Relaxed surfaces of Tl2MgNiAl4F18 (P-1)

Miller indices refer to the conventional cell with roughly a = 7.1 Å, b = 7.1 Å, c = 7.4 Å, alpha = 89.9°, beta = 89.9°, gamma = 119.8°. A slab's termination, or an adsorbate's site, needn't be the most stable one. Unless it was free, the lattice is the bulk crystal's, which may come from another functional.

A (001) slab (8 Al, 36 F, 2 Mg, 2 Ni and 4 Tl atoms, net moment 4 μB), relaxed in r2SCAN with the first 22 atoms held:
52
Lattice="7.0599 0 0 -3.4722 6.1575 0 0 0 28.8167" pbc="T T F"
F 4.023 2.04 12.229
F 1.694 0.74 12.301
F 4.193 4.564 12.288
Al 0.051 0.105 12.548
Ni 3.581 0.105 12.548
Al -1.685 3.184 12.548
F -0.502 1.804 12.808
F 1.997 5.628 12.795
F -0.333 4.328 12.867
F 4.945 3.167 14.274
Tl 2.049 3.077 14.359
F -3.1 6.118 14.361
F 3.379 0.552 14.455
F -0.249 4.575 15.86
F 1.906 5.914 15.896
F -0.224 1.876 15.951
Al 0.069 0.14 16.176
Al 3.599 0.14 16.176
Mg -1.667 3.219 16.176
F 3.949 4.563 16.401
F 1.819 0.524 16.456
F 3.974 1.863 16.492
F 3.365 0.411 7.146
F -0.347 1.748 8.513
F -0.316 4.49 8.624
F 1.92 5.814 8.646
Al 3.55 0.11 8.79
F 4.029 4.601 8.776
Mg -1.676 3.165 8.949
Al -0.002 0.12 9.036
F 1.72 0.533 9.147
F 3.989 1.85 9.141
Tl 1.673 3.321 10.403
F 0.272 5.914 10.569
F 6.769 0.238 10.754
F -1.259 3.191 10.815
F 0.376 5.859 17.878
F 6.811 0.325 17.999
F -1.258 3.324 18.108
Tl 1.732 3.307 18.11
F 1.761 0.792 19.496
F 4.069 2.073 19.532
F 4.136 4.613 19.545
Ni 3.604 0.185 19.708
Al 0.093 0.221 19.811
Al -1.662 3.28 19.846
F -0.424 1.942 20.025
F 1.981 5.792 20.109
F -0.377 4.515 20.188
F 0.426 0.023 21.532
F 4.967 3.231 21.557
Tl 2.878 4.183 22.316

A (001) slab (8 Al, 36 F, 2 Mg, 2 Ni and 4 Tl atoms, net moment 4 μB), relaxed in r2SCAN with the first 22 atoms held:
52
Lattice="7.0599 0 0 -3.4722 6.1575 0 0 0 28.8249" pbc="T T F"
F 4.023 2.04 12.325
F 1.694 0.74 12.397
F 4.193 4.564 12.384
Al 0.051 0.105 12.644
Ni 3.581 0.105 12.644
Al -1.685 3.184 12.644
F -0.502 1.804 12.904
F 1.997 5.628 12.891
F -0.333 4.328 12.963
F 4.945 3.167 14.37
Tl 2.049 3.077 14.455
F -3.1 6.118 14.457
F 3.379 0.552 14.551
F -0.224 1.876 16.047
F -0.249 4.575 15.956
F 1.906 5.914 15.992
Al 0.069 0.14 16.272
Al 3.599 0.14 16.272
Mg -1.667 3.219 16.272
F 3.949 4.563 16.497
F 1.819 0.524 16.552
F 3.974 1.863 16.588
Tl 1.519 1.843 6.515
F 3.348 0.435 7.224
F -3.156 6.035 7.259
F -0.423 4.499 8.63
F -0.375 1.799 8.722
F 1.823 5.769 8.772
Al 3.523 0.06 8.941
Al -0.015 0.037 8.986
F 3.955 1.804 9.216
Mg -1.716 3.15 9.153
F 1.746 0.53 9.255
F 3.93 4.465 9.264
Tl 1.709 3.287 10.709
F 0.227 5.845 10.692
F 6.786 0.252 10.814
F -1.214 3.187 10.951
F 0.351 5.893 18.01
F 6.814 0.346 18.058
F -1.307 3.263 18.248
Tl 1.689 3.307 18.452
F 4.043 2.019 19.643
F 4.122 4.641 19.683
Al 0.021 0.177 19.768
Ni 3.616 0.143 19.898
F 1.69 0.655 19.998
Al -1.691 3.241 20.018
F -0.415 1.847 20.158
F -0.318 4.444 20.217
F 2.039 5.8 20.308
F 5.008 3.229 21.658

A (1-10) slab (8 Al, 36 F, 2 Mg, 2 Ni and 4 Tl atoms, net moment 4 μB), relaxed in r2SCAN with the first 20 atoms held:
52
Lattice="7.1265 0 0 0.0779 7.2553 0 0 0 26.6143" pbc="T T F"
F 5.147 5.351 11.222
F 2.1 5.533 11.185
Ni 1.816 3.625 11.583
Al 5.379 3.625 11.583
Al 1.855 7.253 11.583
Mg 5.418 7.253 11.583
F 5.611 1.9 11.945
F 1.532 1.718 11.982
F 0.177 6.936 12.127
F 7.049 3.944 12.176
F 4.783 3.884 13.3
F 2.419 6.971 13.314
F 2.218 3.871 13.534
F 4.984 7.027 13.507
F 3.557 1.81 14.282
Tl 0.02 1.812 14.402
Al 3.593 3.623 14.633
Al 3.632 7.251 14.633
Tl 7.166 5.434 14.865
F 3.63 5.436 14.985
F 1.131 3.666 7.163
F 1.247 7.172 7.303
F 5.594 3.884 7.503
Tl 2.901 1.999 7.655
F 6.93 1.747 8.206
Al 7.047 3.621 8.429
Al 0.087 0.022 8.621
F 7.17 5.489 8.726
Tl 3.699 5.313 8.891
F 5.738 0.095 9.562
F 1.325 3.377 9.611
F 1.26 0.317 9.868
F 5.973 3.409 9.892
F 3.7 3.329 10.993
F 3.461 0.298 11.064
F 4.969 3.337 15.708
F 2.202 0.195 15.773
F 4.764 0.29 15.94
F 2.39 3.393 15.978
F 7.056 0.161 16.944
F 0.17 3.455 17.168
F 5.499 5.47 17.19
Ni 5.348 3.594 17.625
Mg 1.756 0.017 17.705
Al 1.88 3.578 17.666
Al 5.452 7.215 17.764
F 1.611 5.298 17.861
F 5.32 1.737 18.045
F 1.777 1.932 18.233
F 3.702 7.071 18.174
F 3.503 3.76 18.287
F 6.218 6.833 19.233

A (-111) slab (12 Al, 54 F, 3 Mg, 3 Ni and 6 Tl atoms, net moment 6 μB), relaxed in r2SCAN with the first 35 atoms held:
78
Lattice="7.1265 0 0 -3.4944 9.4753 0 0 0 28.6534" pbc="T T F"
F 5.775 0.897 11.442
F 1.213 1.063 11.554
F 4.783 6.041 11.871
F 5.611 3.65 12.112
F 2.218 6.182 12.059
Tl 0.04 8.234 12.071
F 3.63 8.313 12.161
F 1.532 3.535 12.257
F 3.455 1.854 12.44
Al 1.777 1.962 13.059
Mg 5.34 1.962 13.059
Al 3.593 6.699 13.059
F 0.1 2.069 13.679
F 2.022 0.389 13.862
F 5.07 0.273 14.007
F 3.557 5.086 13.957
Tl 0.02 5.165 14.048
F -2.158 7.217 14.06
F 2.404 7.358 14.248
F 2.342 2.861 14.565
F 4.906 3.027 14.677
F 0.138 8.036 15.147
Al 3.554 3.923 15.395
Ni -1.756 8.661 15.395
Al 1.807 8.661 15.395
F 3.476 9.286 15.643
F 2.202 4.82 16.113
F 4.767 4.986 16.224
F 4.705 0.489 16.542
F 2.14 0.63 16.73
Tl -0.038 2.682 16.742
F 3.552 2.761 16.832
F 2.039 7.574 16.783
F -2.04 7.458 16.928
F -0.118 5.778 17.111
Tl 2.03 4.385 6.317
F 1.609 7.072 6.725
F 1.24 2.096 7.244
F 5.663 2.055 7.541
F -0.058 4.282 7.493
F 3.752 7.664 7.85
Al -0.034 2.699 8.321
Al 2.025 7.441 8.329
Mg -1.63 7.462 8.626
F 0.26 7.882 8.632
Tl 3.631 1.739 9.139
F 2.095 5.914 9.102
F 0.063 1.095 9.306
F -1.936 5.775 9.307
F 1.34 3.302 9.42
F -1.172 3.359 9.652
F 2.404 8.45 9.78
F -2.092 8.565 10.078
F 3.691 4.134 10.499
Al 0.004 0.027 10.733
Ni 1.793 4.719 10.703
Al 5.384 4.695 10.713
F -0.085 5.391 10.946
Al 3.507 1.139 17.682
Al -1.788 5.922 17.736
Mg 1.78 5.922 17.732
F 3.666 5.948 18.349
F -0.053 9.007 18.517
F -1.502 4.321 18.573
F 4.906 1.598 18.707
F 1.571 4.247 18.769
F 2.351 1.757 18.999
F -1.184 6.774 19.238
F 1.25 6.838 19.411
Tl 3.583 8.675 19.511
F 0.094 2.41 19.792
Ni 5.375 2.996 19.91
Al 1.814 3.12 20.037
Al 0.039 7.998 19.951
F 3.579 3.398 20.386
F 1.271 8.883 20.773
F -1.247 8.496 20.947
F 1.367 3.564 21.573
